Relaxed structures: Ge/Si0.4375Ge0.5625 on Si(110)

Each layer is strained to the substrate's lattice, and an alloy is one quasirandom cell.

A superlattice of the two layers (Ge100Si28), relaxed in r2SCAN:
128
Lattice="7.682 0 0 0 10.864 0 0 0 32.1817" pbc="T T T"
Ge 3.847 0.018 1.032
Ge 7.675 0.038 0.998
Ge 5.766 4.037 0.996
Ge 1.918 4.064 1.016
Ge 3.85 5.467 1.006
Ge 7.675 5.475 1.002
Ge 1.916 9.486 1.03
Ge 5.765 9.458 0.994
Ge 3.844 1.332 3.066
Ge 7.679 1.331 3.053
Ge 1.92 2.743 3.052
Ge 5.762 2.746 3.053
Ge 3.844 6.765 3.056
Ge 7.679 6.765 3.058
Ge 1.919 8.175 3.067
Ge 5.763 8.18 3.058
Ge 0.001 0.029 5.1
Ge 3.84 0.03 5.109
Ge 1.921 4.046 5.099
Ge 5.762 4.049 5.1
Ge 0.001 5.457 5.1
Ge 3.841 5.459 5.099
Ge 1.921 9.481 5.109
Ge 5.761 9.484 5.101
Ge 0 1.334 7.144
Ge 3.841 1.335 7.148
Ge 1.92 2.744 7.146
Ge 5.762 2.744 7.146
Ge 0 6.763 7.145
Ge 3.841 6.765 7.141
Ge 1.92 8.174 7.149
Ge 5.762 8.174 7.142
Ge 0 0.027 9.187
Ge 3.842 0.026 9.187
Ge 5.762 4.049 9.192
Ge 1.92 4.05 9.189
Ge 0 5.46 9.191
Ge 3.842 5.458 9.183
Ge 1.921 9.481 9.19
Ge 5.762 9.48 9.185
Ge 0 1.334 11.23
Ge 3.842 1.331 11.227
Ge 1.922 2.742 11.231
Ge 5.761 2.744 11.238
Ge 0 6.767 11.235
Ge 3.842 6.763 11.225
Ge 1.922 8.175 11.232
Ge 5.761 8.177 11.229
Ge 0.003 0.03 13.273
Ge 3.839 0.033 13.273
Ge 1.919 4.043 13.277
Ge 5.764 4.048 13.286
Ge 0.004 5.457 13.277
Ge 3.838 5.459 13.267
Ge 1.92 9.478 13.277
Ge 5.763 9.485 13.272
Ge 0.002 1.317 15.329
Ge 3.84 1.351 15.308
Ge 1.909 2.761 15.34
Ge 5.774 2.753 15.343
Ge 0.002 6.737 15.337
Ge 3.838 6.771 15.302
Ge 1.909 8.183 15.329
Ge 5.772 8.163 15.304
Si 1.891 4.093 17.316
Si 5.791 4.064 17.335
Ge 3.849 5.406 17.304
Si 7.674 5.427 17.336
Si 1.892 9.512 17.3
Ge 5.794 9.481 17.338
Si 0.02 10.863 17.31
Ge 3.823 10.855 17.307
Ge 3.861 1.382 19.282
Ge 7.665 1.35 19.272
Si 5.773 2.748 19.27
Ge 1.912 2.784 19.303
Ge 3.857 6.787 19.293
Si 7.662 6.759 19.27
Si 5.795 8.125 19.294
Ge 1.88 8.159 19.254
Ge 3.859 0.008 21.275
Ge 7.663 0.038 21.314
Ge 5.775 4.022 21.291
Si 1.906 4.085 21.294
Ge 3.828 5.443 21.316
Ge 0.011 5.475 21.285
Ge 5.775 9.425 21.29
Ge 1.907 9.487 21.283
Si 7.66 1.35 23.297
Ge 3.862 1.377 23.271
Si 5.797 2.725 23.299
Ge 1.88 2.754 23.27
Si 3.863 6.786 23.279
Si 7.66 6.762 23.295
Ge 1.913 8.132 23.297
Si 5.769 8.106 23.275
Si 0.013 0.009 25.215
Si 1.889 4.105 25.234
Si 5.794 4.052 25.234
Ge 3.855 5.415 25.217
Si 7.667 5.441 25.239
Si 1.889 9.515 25.232
Ge 5.796 9.46 25.239
Ge 3.827 10.849 25.244
Ge 7.663 1.348 27.19
Ge 3.863 1.383 27.215
Ge 1.911 2.787 27.218
Si 5.774 2.751 27.182
Ge 3.859 6.789 27.218
Si 7.659 6.758 27.188
Si 5.797 8.128 27.216
Ge 1.877 8.161 27.183
Ge 3.86 0.003 29.205
Ge 7.662 0.037 29.236
Ge 5.774 4.023 29.2
Si 1.908 4.09 29.21
Ge 3.832 5.442 29.243
Ge 0.009 5.477 29.203
Ge 5.774 9.425 29.212
Ge 1.908 9.491 29.21
Ge 3.864 1.364 31.203
Si 7.658 1.367 31.205
Ge 1.891 2.738 31.167
Si 5.787 2.717 31.195
Si 3.865 6.782 31.21
Si 7.659 6.787 31.198
Ge 1.922 8.121 31.209
Si 5.761 8.115 31.204
